Relaxed crystal structures

Li2Pb2Te3 (R-3m), relaxed in r2SCAN+rVV10:
{"group": "R-3m", "cell": {"a": 4.602, "c": 33.818}, "sites": [["Li", "6c", 0, 0, 0.1385], ["Pb", "6c", 0, 0, 0.3885], ["Te", "3a", 0, 0, 0], ["Te", "6c", 0, 0, 0.2216]]}

Na2Pb2Te3 (R-3m), relaxed in r2SCAN+rVV10:
{"group": "R-3m", "cell": {"a": 4.797, "c": 34.584}, "sites": [["Na", "6c", 0, 0, 0.1373], ["Pb", "6c", 0, 0, 0.3847], ["Te", "3a", 0, 0, 0], ["Te", "6c", 0, 0, 0.2295]]}

Li2MgSn2Te4 (R-3m), relaxed in r2SCAN+rVV10:
{"group": "R-3m", "cell": {"a": 4.46, "c": 43.504}, "sites": [["Li", "6c", 0, 0, 0.1878], ["Mg", "3a", 0, 0, 0], ["Sn", "6c", 0, 0, 0.4133], ["Te", "6c", 0, 0, 0.1231], ["Te", "6c", 0, 0, 0.2966]]}

Li2CaSn2Te4 (R-3m), relaxed in r2SCAN+rVV10:
{"group": "R-3m", "cell": {"a": 4.531, "c": 44.479}, "sites": [["Li", "6c", 0, 0, 0.1877], ["Ca", "3a", 0, 0, 0], ["Sn", "6c", 0, 0, 0.4159], ["Te", "6c", 0, 0, 0.1243], ["Te", "6c", 0, 0, 0.2923]]}

Li2BaSn2Te4 (R-3m), relaxed in r2SCAN+rVV10:
{"group": "R-3m", "cell": {"a": 4.636, "c": 45.847}, "sites": [["Li", "6c", 0, 0, 0.1874], ["Ba", "3a", 0, 0, 0], ["Sn", "6c", 0, 0, 0.4196], ["Te", "6c", 0, 0, 0.1262], ["Te", "6c", 0, 0, 0.286]]}

Li2CaGe2Te4 (R-3m), relaxed in r2SCAN+rVV10:
{"group": "R-3m", "cell": {"a": 4.388, "c": 43.052}, "sites": [["Li", "6c", 0, 0, 0.1872], ["Ca", "3a", 0, 0, 0], ["Ge", "6c", 0, 0, 0.4161], ["Te", "6c", 0, 0, 0.1219], ["Te", "6c", 0, 0, 0.2892]]}

Li2Ge2TeSe2 (R-3m), relaxed in r2SCAN+rVV10:
{"group": "R-3m", "cell": {"a": 4.159, "c": 30.349}, "sites": [["Li", "6c", 0, 0, 0.1376], ["Ge", "6c", 0, 0, 0.3906], ["Te", "3a", 0, 0, 0], ["Se", "6c", 0, 0, 0.2233]]}

Li2MgGe2Te2Se2 (R-3m), relaxed in r2SCAN+rVV10:
{"group": "R-3m", "cell": {"a": 4.18, "c": 40.5}, "sites": [["Li", "6c", 0, 0, 0.1885], ["Mg", "3a", 0, 0, 0], ["Ge", "6c", 0, 0, 0.4191], ["Se", "6c", 0, 0, 0.1244], ["Te", "6c", 0, 0, 0.2911]]}

Li2MgGe2Te4 (R-3m), relaxed in r2SCAN+rVV10:
{"group": "R-3m", "cell": {"a": 4.327, "c": 41.916}, "sites": [["Li", "6c", 0, 0, 0.1874], ["Mg", "3a", 0, 0, 0], ["Ge", "6c", 0, 0, 0.4135], ["Te", "6c", 0, 0, 0.1203], ["Te", "6c", 0, 0, 0.2938]]}

Li2Mg3Ge2Te6 (R-3m), relaxed in r2SCAN+rVV10:
{"group": "R-3m", "cell": {"a": 4.274, "c": 62.668}, "sites": [["Li", "6c", 0, 0, 0.1803], ["Mg", "3a", 0, 0, 0], ["Mg", "6c", 0, 0, 0.0541], ["Ge", "6c", 0, 0, 0.4415], ["Te", "6c", 0, 0, 0.1354], ["Te", "6c", 0, 0, 0.2526], ["Te", "6c", 0, 0, 0.3603]]}

Li2Ca3Ge2Te4Se2 (R-3m), relaxed in r2SCAN+rVV10:
{"group": "R-3m", "cell": {"a": 4.311, "c": 63.606}, "sites": [["Li", "6c", 0, 0, 0.1531], ["Ca", "3a", 0, 0, 0], ["Ca", "6c", 0, 0, 0.2811], ["Ge", "6c", 0, 0, 0.4426], ["Te", "6c", 0, 0, 0.1973], ["Te", "6c", 0, 0, 0.0828], ["Se", "6c", 0, 0, 0.3595]]}

Li2SrCa2Ge2Te4Se2 (R-3m), relaxed in r2SCAN+rVV10:
{"group": "R-3m", "cell": {"a": 4.354, "c": 64.142}, "sites": [["Li", "6c", 0, 0, 0.153], ["Sr", "3a", 0, 0, 0], ["Ca", "6c", 0, 0, 0.2793], ["Ge", "6c", 0, 0, 0.4434], ["Te", "6c", 0, 0, 0.1968], ["Te", "6c", 0, 0, 0.084], ["Se", "6c", 0, 0, 0.3618]]}

Li2Sr2Ca2Ge2Te4Se3 (R-3m), relaxed in r2SCAN+rVV10:
{"group": "R-3m", "cell": {"a": 4.363, "c": 74.947}, "sites": [["Li", "6c", 0, 0, 0.1784], ["Sr", "6c", 0, 0, 0.3091], ["Ca", "6c", 0, 0, 0.0704], ["Ge", "6c", 0, 0, 0.4516], ["Te", "6c", 0, 0, 0.1409], ["Te", "6c", 0, 0, 0.2373], ["Se", "3a", 0, 0, 0], ["Se", "6c", 0, 0, 0.382]]}

Li2Sr2Ca2Ge2Te4Se3 (Cm), relaxed in r2SCAN+rVV10:
{"group": "Cm", "cell": {"a": 7.603, "b": 4.36, "c": 25.015, "beta": 95.52}, "sites": [["Te", "2a", 0, 0, 0], ["Ge", "2a", 0.7293, 0, 0.0694], ["Te", "2a", 0.3835, 0, 0.1358], ["Ge", "2a", 0.1043, 0, 0.2026], ["Te", "2a", 0.7517, 0, 0.271], ["Ca", "2a", 0.4461, 0, 0.3478], ["Se", "2a", 0.1328, 0, 0.4132], ["Sr", "2a", 0.8231, 0, 0.4865], ["Se", "2a", 0.5134, 0, 0.5593], ["Sr", "2a", 0.2037, 0, 0.6322], ["Se", "2a", 0.894, 0, 0.7053], ["Ca", "2a", 0.5817, 0, 0.7711], ["Te", "2a", 0.2727, 0, 0.8467], ["Li", "2a", 0.9528, 0, 0.8868], ["Li", "2a", 0.323, 0, 0.959]]}

Li2Sr2Ca2Ge2Te4Se3 (P1), relaxed in r2SCAN+rVV10:
{"group": "P1", "cell": {"a": 4.359, "b": 4.369, "c": 25.026, "alpha": 90.09, "beta": 94.84, "gamma": 119.56}, "sites": [["Te", "1a", 0, 0, 0], ["Ge", "1a", 0.4475, 0.7651, 0.0693], ["Te", "1a", 0.7675, 0.3938, 0.1357], ["Ge", "1a", 0.1986, 0.1401, 0.2024], ["Te", "1a", 0.5077, 0.7589, 0.2708], ["Ca", "1a", 0.8953, 0.452, 0.3476], ["Se", "1a", 0.2692, 0.1371, 0.413], ["Sr", "1a", 0.6501, 0.8267, 0.4862], ["Se", "1a", 0.0307, 0.516, 0.5591], ["Sr", "1a", 0.4115, 0.2054, 0.632], ["Se", "1a", 0.7923, 0.8949, 0.7051], ["Ca", "1a", 0.1682, 0.5827, 0.7709], ["Te", "1a", 0.5504, 0.2729, 0.8465], ["Li", "1a", 0.9103, 0.9513, 0.8866], ["Li", "1a", 0.6462, 0.3305, 0.9588]]}

Li2Sr2Ca2Ge2Te4Se3 (R-3m), relaxed in r2SCAN+rVV10:
{"group": "R-3m", "cell": {"a": 4.288, "c": 79.985}, "sites": [["Li", "6c", 0, 0, 0.4357], ["Sr", "6c", 0, 0, 0.3103], ["Ca", "6c", 0, 0, 0.067], ["Ge", "6c", 0, 0, 0.1552], ["Te", "6c", 0, 0, 0.4715], ["Te", "6c", 0, 0, 0.2421], ["Se", "3a", 0, 0, 0], ["Se", "6c", 0, 0, 0.3795]]}
